Relaxed structures: Pm-3m LuPd(100) on Fm-3m KF(100)

5 cells of LuPd(100) on 4 of KF(100), with [02-1] along [011]; the film is strained by −1.7% and −1.7% in the plane and +2.2% along its normal. The learned potential PET-MAD placed the film on the substrate, for up to three pairs of terminations. DFT then relaxed up to 6 Å on each side of the interface, with the rest of the substrate held and the rest of the film rigid, and the same atoms of each slab alone.

The interface (28 F, 28 K, 20 Lu and 20 Pd atoms), relaxed in r2SCAN+rVV10:
96
Lattice="7.4622 0 0 0 7.4622 0 0 0 44.8" pbc="T T F"
K 0 0 6.803
K 3.731 0 6.803
F 1.865 1.864 6.825
F 5.596 1.864 6.825
K 0 3.731 6.803
K 3.731 3.731 6.803
F 1.865 5.595 6.825
F 5.596 5.595 6.825
F 0.004 0.005 9.436
F 3.735 0.005 9.436
K 1.875 1.873 9.449
K 5.606 1.873 9.449
F 0.004 3.737 9.436
F 3.735 3.737 9.436
K 1.875 5.604 9.449
K 5.606 5.604 9.449
K 0 0 12.093
K 3.731 0 12.093
F 1.866 1.866 12.093
F 5.597 1.866 12.093
K 0 3.731 12.093
K 3.731 3.731 12.093
F 1.866 5.597 12.093
F 5.597 5.597 12.093
F 0 0 14.731
F 3.731 0 14.731
K 1.866 1.866 14.731
K 5.597 1.866 14.731
F 0 3.731 14.731
F 3.731 3.731 14.731
K 1.866 5.597 14.731
K 5.597 5.597 14.731
K 0 0 17.369
K 3.731 0 17.369
F 1.866 1.866 17.369
F 5.597 1.866 17.369
K 0 3.731 17.369
K 3.731 3.731 17.369
F 1.866 5.597 17.369
F 5.597 5.597 17.369
K 1.834 1.854 19.926
K 5.58 5.561 19.941
K 5.587 1.847 19.966
F 0.009 3.709 19.991
F 3.687 3.741 20.05
K 1.822 5.55 20.021
F 3.659 7.41 20.039
F 7.46 7.4 20.024
F 5.538 1.761 22.387
K 3.407 0.361 22.732
K 4.078 3.939 23.01
K 6.908 7.051 22.998
K 0.243 3.058 23.068
F 1.677 5.151 23.858
F 4.698 6.226 24.04
F 2.59 2.281 24.087
Lu 1.467 5.175 25.969
Lu 2.953 2.068 26.146
Lu 4.627 6.489 26.129
Lu 5.971 3.504 26.495
Lu 0.035 0.669 26.56
Pd 3.637 4.347 27.664
Pd 2.367 7.245 27.713
Pd 0.851 2.98 27.828
Pd 5.145 1.256 27.877
Pd 6.784 5.797 27.874
Lu 2.999 2.081 29.596
Lu 1.532 5.098 29.589
Lu 4.511 6.529 29.602
Lu 0.027 0.603 29.701
Lu 5.995 3.564 29.683
Pd 5.252 1.337 31.31
Pd 0.774 2.83 31.31
Pd 3.759 4.322 31.31
Pd 6.744 5.814 31.31
Pd 2.267 7.307 31.31
Lu 0.028 0.591 33.044
Lu 3.013 2.083 33.044
Lu 5.998 3.576 33.044
Lu 1.521 5.068 33.044
Lu 4.505 6.561 33.044
Pd 5.252 1.333 34.747
Pd 0.774 2.826 34.747
Pd 3.759 4.318 34.747
Pd 6.744 5.811 34.747
Pd 2.267 7.303 34.747
Lu 0.029 0.585 36.558
Lu 3.014 2.078 36.558
Lu 5.999 3.57 36.558
Lu 1.521 5.062 36.558
Lu 4.506 6.555 36.558
Pd 5.252 1.333 38.057
Pd 0.775 2.825 38.057
Pd 3.76 4.318 38.057
Pd 6.745 5.81 38.057
Pd 2.267 7.303 38.057

The strained slab of Pm-3m LuPd(100) alone (20 Lu and 20 Pd atoms), relaxed in r2SCAN+rVV10:
40
Lattice="7.4622 0 0 0 7.4622 0 0 0 25.6" pbc="T T F"
Lu 7.425 0.513 6.938
Lu 2.947 2.005 6.941
Lu 5.931 3.498 6.938
Lu 1.455 4.989 6.939
Lu 4.439 6.483 6.939
Pd 5.186 1.259 8.457
Pd 0.707 2.751 8.458
Pd 3.694 4.245 8.457
Pd 6.678 5.736 8.456
Pd 2.2 7.228 8.459
Lu 7.424 0.513 10.309
Lu 2.947 2.005 10.31
Lu 5.931 3.498 10.309
Lu 1.454 4.99 10.309
Lu 4.439 6.483 10.309
Pd 5.185 1.259 11.991
Pd 0.708 2.752 11.991
Pd 3.692 4.244 11.991
Pd 6.677 5.736 11.991
Pd 2.2 7.229 11.991
Lu 7.423 0.513 13.725
Lu 2.946 2.005 13.725
Lu 5.931 3.498 13.725
Lu 1.454 4.99 13.725
Lu 4.439 6.483 13.725
Pd 5.185 1.256 15.428
Pd 0.707 2.748 15.428
Pd 3.692 4.24 15.428
Pd 6.677 5.733 15.428
Pd 2.2 7.225 15.428
Lu 7.424 0.507 17.239
Lu 2.947 2 17.239
Lu 5.932 3.492 17.239
Lu 1.454 4.985 17.239
Lu 4.439 6.477 17.239
Pd 5.185 1.255 18.738
Pd 0.708 2.747 18.738
Pd 3.693 4.24 18.738
Pd 6.678 5.732 18.738
Pd 2.2 7.225 18.738

The interface (28 F, 28 K, 20 Lu and 20 Pd atoms), relaxed in r2SCAN+rVV10:
96
Lattice="7.4622 0 0 0 7.4622 0 0 0 44.8" pbc="T T F"
K 0 0 7.083
K 3.731 0 7.083
F 1.865 1.864 7.105
F 5.596 1.864 7.105
K 0 3.731 7.083
K 3.731 3.731 7.083
F 1.865 5.595 7.105
F 5.596 5.595 7.105
F 0.004 0.005 9.716
F 3.735 0.005 9.716
K 1.875 1.873 9.729
K 5.606 1.873 9.729
F 0.004 3.737 9.716
F 3.735 3.737 9.716
K 1.875 5.604 9.729
K 5.606 5.604 9.729
K 0 0 12.373
K 3.731 0 12.373
F 1.866 1.866 12.373
F 5.597 1.866 12.373
K 0 3.731 12.373
K 3.731 3.731 12.373
F 1.866 5.597 12.373
F 5.597 5.597 12.373
F 0 0 15.011
F 3.731 0 15.011
K 1.866 1.866 15.011
K 5.597 1.866 15.011
F 0 3.731 15.011
F 3.731 3.731 15.011
K 1.866 5.597 15.011
K 5.597 5.597 15.011
K 0 0 17.649
K 3.731 0 17.649
F 1.866 1.866 17.649
F 5.597 1.866 17.649
K 0 3.731 17.649
K 3.731 3.731 17.649
F 1.866 5.597 17.649
F 5.597 5.597 17.649
F 0.026 0.022 20.311
F 3.714 0.023 20.311
K 1.869 1.868 20.312
K 5.602 1.867 20.28
F 0.024 3.711 20.313
F 3.714 3.712 20.312
K 1.869 5.597 20.28
K 5.601 5.598 20.268
F 5.605 5.6 22.818
K 3.789 0.013 22.943
F 5.609 1.865 22.871
K 3.732 3.785 22.948
F 1.871 5.599 22.871
K 0.019 7.416 22.948
K 7.42 3.726 22.953
F 1.878 1.878 23.412
Pd 1.894 1.934 25.746
Pd 6.332 0.492 25.926
Pd 4.934 3.418 25.932
Pd 0.441 4.978 25.922
Pd 3.366 6.376 25.937
Lu 4.109 1.2 27.33
Lu 7.156 2.7 27.333
Lu 2.65 4.153 27.331
Lu 5.636 5.681 27.348
Lu 1.149 7.2 27.333
Pd 6.371 0.467 29.096
Pd 1.902 1.948 29.07
Pd 4.893 3.433 29.096
Pd 0.419 4.94 29.097
Pd 3.385 6.418 29.094
Lu 4.14 1.203 30.787
Lu 7.125 2.695 30.787
Lu 2.648 4.187 30.787
Lu 5.633 5.68 30.787
Lu 1.155 7.172 30.787
Pd 6.379 0.456 32.521
Pd 1.902 1.949 32.521
Pd 4.886 3.441 32.521
Pd 0.409 4.934 32.521
Pd 3.394 6.426 32.521
Lu 4.142 1.204 34.226
Lu 7.127 2.697 34.226
Lu 2.65 4.189 34.226
Lu 5.635 5.682 34.226
Lu 1.157 7.174 34.226
Pd 6.38 0.454 36.028
Pd 1.903 1.947 36.028
Pd 4.888 3.439 36.028
Pd 0.411 4.932 36.028
Pd 3.396 6.424 36.028
Lu 4.144 1.201 37.63
Lu 7.129 2.694 37.63
Lu 2.652 4.186 37.63
Lu 5.637 5.679 37.63
Lu 1.159 7.171 37.63

The strained slab of Pm-3m LuPd(100) alone (20 Lu and 20 Pd atoms), relaxed in r2SCAN+rVV10:
40
Lattice="7.4622 0 0 0 7.4622 0 0 0 25.6" pbc="T T F"
Pd 6.381 0.458 6.986
Pd 1.9 1.95 6.986
Pd 4.886 3.446 6.985
Pd 0.409 4.941 6.987
Pd 3.391 6.431 6.986
Lu 4.14 1.206 8.416
Lu 7.124 2.699 8.415
Lu 2.647 4.191 8.416
Lu 5.632 5.683 8.418
Lu 1.155 7.176 8.422
Pd 6.378 0.462 10.185
Pd 1.902 1.955 10.185
Pd 4.886 3.444 10.184
Pd 0.408 4.936 10.185
Pd 3.395 6.43 10.185
Lu 4.139 1.207 11.884
Lu 7.124 2.7 11.884
Lu 2.647 4.192 11.884
Lu 5.632 5.684 11.884
Lu 1.155 7.177 11.884
Pd 6.378 0.461 13.618
Pd 1.901 1.953 13.618
Pd 4.886 3.446 13.618
Pd 0.408 4.938 13.618
Pd 3.393 6.431 13.618
Lu 4.141 1.209 15.323
Lu 7.126 2.701 15.323
Lu 2.649 4.194 15.323
Lu 5.634 5.686 15.323
Lu 1.156 7.179 15.323
Pd 6.38 0.459 17.125
Pd 1.902 1.951 17.125
Pd 4.887 3.444 17.125
Pd 0.41 4.936 17.125
Pd 3.395 6.429 17.125
Lu 4.143 1.206 18.727
Lu 7.128 2.698 18.727
Lu 2.651 4.191 18.727
Lu 5.636 5.683 18.727
Lu 1.159 7.176 18.727
